Relaxed crystal structures

TlCl3 (P63/m), relaxed in r2SCAN+rVV10:
{"group": "P6_3/m", "cell": {"a": 6.589, "c": 5.575}, "sites": [["Tl", "2c", "1/3", "2/3", 0.25], ["Cl", "6h", 0.3548, 0.043, 0.25]]}
